Relaxed surfaces of CdAlTeSb (R3m)

Miller indices refer to the conventional cell with roughly a = 4.5 Å, c = 21.6 Å. A slab's termination, or an adsorbate's site, needn't be the most stable one. Unless it was free, the lattice is the bulk crystal's, which may come from another functional.

A (1 0 -1 10) slab (7 Al, 7 Cd, 7 Sb and 7 Te atoms), relaxed in r2SCAN with the first 13 atoms held:
28
Lattice="4.578 0 0 0 15.0908 0 0 0 29.2865" pbc="T T F"
Te 0 0.124 12.173
Sb 2.289 7.659 12.192
Al 0 2.947 12.526
Cd 2.289 10.269 12.932
Te 2.289 3.596 14.087
Sb 0 11.131 14.106
Al 2.289 6.419 14.44
Cd 0 13.741 14.846
Te 0 7.068 16.001
Sb 2.289 14.603 16.02
Al 0 9.891 16.354
Cd 2.289 2.122 16.761
Te 2.289 10.54 17.915
Sb 2.289 0.102 8.157
Cd 0 13.547 8.905
Cd 2.289 2.596 9.352
Sb 0 3.955 10.116
Te 2.289 11.928 10.422
Al 2.289 14.498 10.722
Cd 0 6.43 11.321
Sb 0 3.057 18.244
Al 2.289 13.197 18.183
Cd 0 6.5 18.989
Al 2.289 3.941 19.734
Te 0 13.524 19.725
Al 0 1.077 19.996
Sb 2.289 6.412 20.505
Te 2.289 1.736 21.36

A (0001) slab (2 Al, 2 Cd, 2 Sb and 2 Te atoms), relaxed in r2SCAN with the first 4 atoms held:
8
Lattice="4.578 0 0 -2.289 3.9647 0 0 0 25.8985" pbc="T T F"
Sb 2.289 1.322 10.811
Cd 0 2.643 11.423
Te 0 2.643 14.476
Al 0 0 15.53
Te 0 0 7.162
Al 2.289 1.322 8.206
Sb 0 0 18.143
Cd 2.289 1.322 18.367
